Relaxed structures: HfTi2Mn8Zn

The amount of W in HfTi2Mn8Zn was varied, by putting it in place of one Mn atom (next to 3 Hf, 6 Mn and 3 Ti) in cells of 36 and 12 atoms. In each cell the atoms and the lattice relaxed.

HfTi2Mn8Zn (P3m1), relaxed in PBEsol (our DFT code):
{"group": "P3m1", "cell": {"a": 4.695, "c": 7.755}, "sites": [["Hf", "1a", 0, 0, 0.9993], ["Mn", "1c", "2/3", "1/3", 0.4355], ["Mn", "1c", "2/3", "1/3", 0.9397], ["Mn", "3d", 0.0141, 0.5071, 0.1912], ["Mn", "3d", 0.3236, 0.1618, 0.682], ["Ti", "1a", 0, 0, 0.3799], ["Ti", "1b", "1/3", "2/3", 0.8589], ["Zn", "1b", "1/3", "2/3", 0.4995]]}

HfTi2Mn8Zn (P3m1), relaxed in SOGGA11 (VASP):
{"group": "P3m1", "cell": {"a": 4.845, "c": 7.98}, "sites": [["Hf", "1a", 0, 0, 0.9995], ["Mn", "1c", "2/3", "1/3", 0.4353], ["Mn", "1c", "2/3", "1/3", 0.94], ["Mn", "3d", 0.0146, 0.5073, 0.1898], ["Mn", "3d", 0.3225, 0.1613, 0.6832], ["Ti", "1a", 0, 0, 0.3794], ["Ti", "1b", "1/3", "2/3", 0.8598], ["Zn", "1b", "1/3", "2/3", 0.4995]]}

HfTi2Mn8Zn (P3m1), relaxed in HSE06 (our DFT code):
{"group": "P3m1", "cell": {"a": 4.686, "c": 7.781}, "sites": [["Hf", "1a", 0, 0, 0.9983], ["Mn", "1c", "2/3", "1/3", 0.4342], ["Mn", "1c", "2/3", "1/3", 0.9351], ["Mn", "3d", 0.0101, 0.5051, 0.1924], ["Mn", "3d", 0.3202, 0.1601, 0.6813], ["Ti", "1a", 0, 0, 0.3801], ["Ti", "1b", "1/3", "2/3", 0.8638], ["Zn", "1b", "1/3", "2/3", 0.4999]]}

W substituting for Mn (next to 3 Hf, 6 Mn and 3 Ti) in HfTi2Mn8Zn (P3m1), 4.17% W, relaxed in r2SCAN (our DFT code):
{"group": "P31m", "cell": {"a": 8.23, "c": 7.81}, "sites": [["Hf", "3c", 0, 0.6598, 0.9993], ["Mn", "1a", 0, 0, 0.5653], ["Mn", "2b", "1/3", "2/3", 0.0595], ["Mn", "2b", "1/3", "2/3", 0.567], ["Mn", "3c", 0, 0.1797, 0.8042], ["Mn", "3c", 0, 0.822, 0.325], ["Mn", "6d", 0.1619, 0.4925, 0.8077], ["Mn", "6d", 0.1635, 0.6664, 0.318], ["Ti", "3c", 0, 0.3362, 0.1416], ["Ti", "3c", 0, 0.6652, 0.6187], ["W", "1a", 0, 0, 0.065], ["Zn", "3c", 0, 0.3344, 0.4997]]}

W substituting for Mn (next to 3 Hf, 6 Mn and 3 Ti) in HfTi2Mn8Zn (P3m1), 4.17% W, relaxed in PBEsol (our DFT code):
{"group": "P31m", "cell": {"a": 8.184, "c": 7.779}, "sites": [["Hf", "3c", 0, 0.6603, 0.9988], ["Mn", "1a", 0, 0, 0.5648], ["Mn", "2b", "1/3", "2/3", 0.0596], ["Mn", "2b", "1/3", "2/3", 0.5654], ["Mn", "3c", 0, 0.1784, 0.804], ["Mn", "3c", 0, 0.8228, 0.3252], ["Mn", "6d", 0.1612, 0.4934, 0.8078], ["Mn", "6d", 0.163, 0.6657, 0.3179], ["Ti", "3c", 0, 0.3362, 0.1425], ["Ti", "3c", 0, 0.6654, 0.6191], ["W", "1a", 0, 0, 0.0653], ["Zn", "3c", 0, 0.3344, 0.4999]]}

W substituting for Mn (next to 3 Hf, 6 Mn and 3 Ti) in HfTi2Mn8Zn (P3m1), 4.17% W, relaxed in SOGGA11 (VASP):
{"group": "P31m", "cell": {"a": 8.441, "c": 7.997}, "sites": [["Hf", "3c", 0, 0.6614, 0.999], ["Mn", "1a", 0, 0, 0.5647], ["Mn", "2b", "1/3", "2/3", 0.0597], ["Mn", "2b", "1/3", "2/3", 0.5654], ["Mn", "3c", 0, 0.178, 0.8068], ["Mn", "3c", 0, 0.8234, 0.3219], ["Mn", "6d", 0.1605, 0.4935, 0.8093], ["Mn", "6d", 0.1624, 0.6659, 0.317], ["Ti", "3c", 0, 0.3356, 0.1411], ["Ti", "3c", 0, 0.6659, 0.6197], ["W", "1a", 0, 0, 0.0641], ["Zn", "3c", 0, 0.3339, 0.5001]]}

W substituting for Mn (next to 3 Hf, 6 Mn and 3 Ti) in HfTi2Mn8Zn (P3m1), 4.17% W, relaxed in HSE06 (our DFT code):
{"group": "P31m", "cell": {"a": 8.238, "c": 7.74}, "sites": [["Hf", "3c", 0, 0.3457, 0.9979], ["Mn", "1a", 0, 0, 0.4192], ["Mn", "2b", "1/3", "2/3", 0.4123], ["Mn", "2b", "1/3", "2/3", 0.9567], ["Mn", "3c", 0, 0.1794, 0.6753], ["Mn", "3c", 0, 0.8149, 0.1947], ["Mn", "6d", 0.1642, 0.4991, 0.6838], ["Mn", "6d", 0.1688, 0.688, 0.1945], ["Ti", "3c", 0, 0.3382, 0.385], ["Ti", "3c", 0, 0.6685, 0.8558], ["W", "1a", 0, 0, 0.9381], ["Zn", "3c", 0, 0.6683, 0.5021]]}

W substituting for Mn (next to 3 Hf, 6 Mn and 3 Ti) in HfTi2Mn8Zn (P3m1), 12.5% W, relaxed in r2SCAN (our DFT code):
12
Lattice="4.8144 0 0 -2.4072 4.1694 0 0 0 7.8477" pbc="T T T"
Hf 0 0 0.041
Mn -1.134 2.125 1.552
Mn 1.134 2.125 1.552
Mn 0 4.089 1.552
Ti 0 0 3.008
Mn 2.407 1.39 3.408
Zn 0 2.78 3.93
Mn 1.146 0.662 5.295
Mn 3.668 0.662 5.295
Mn 2.407 2.846 5.295
Ti 0 2.78 6.724
W 2.407 1.39 7.335

W substituting for Mn (next to 3 Hf, 6 Mn and 3 Ti) in HfTi2Mn8Zn (P3m1), 12.5% W, relaxed in PBEsol (our DFT code):
12
Lattice="4.7847 0 0 -2.3923 4.1437 0 0 0 7.825" pbc="T T T"
Hf 0 0 0.045
Mn -1.131 2.11 1.548
Mn 1.131 2.11 1.548
Mn 0 4.068 1.548
Ti 0 0 2.995
Mn 2.392 1.381 3.402
Zn 0 2.762 3.919
Mn 1.141 0.659 5.279
Mn 3.643 0.659 5.279
Mn 2.392 2.826 5.279
Ti 0 2.762 6.696
W 2.392 1.381 7.314

W substituting for Mn (next to 3 Hf, 6 Mn and 3 Ti) in HfTi2Mn8Zn (P3m1), 12.5% W, relaxed in SOGGA11 (VASP):
12
Lattice="4.9288 0 0 -2.4644 4.2685 0 0 0 8.0196" pbc="T T T"
Hf 0 0 0.035
Mn -1.166 2.172 1.561
Mn 1.166 2.172 1.561
Mn 0 4.192 1.561
Ti 0 0 3.065
Mn 2.464 1.423 3.486
Zn 0 2.846 4.013
Mn 1.178 0.68 5.435
Mn 3.751 0.68 5.435
Mn 2.464 2.909 5.435
Ti 0 2.846 6.88
W 2.464 1.423 7.504

W substituting for Mn (next to 3 Hf, 6 Mn and 3 Ti) in HfTi2Mn8Zn (P3m1), 12.5% W, relaxed in HSE06 (our DFT code):
12
Lattice="4.8067 0 0 -2.4033 4.1627 0 0 0 7.7852" pbc="T T T"
Hf 0 0 0.034
Mn -1.126 2.125 1.547
Mn 1.126 2.125 1.547
Mn 0 4.075 1.547
Ti 0 0 3.02
Mn 2.403 1.388 3.289
Zn 0 2.775 3.905
Mn 1.148 0.663 5.251
Mn 3.659 0.663 5.251
Mn 2.403 2.838 5.251
Ti 0 2.775 6.697
W 2.403 1.388 7.288
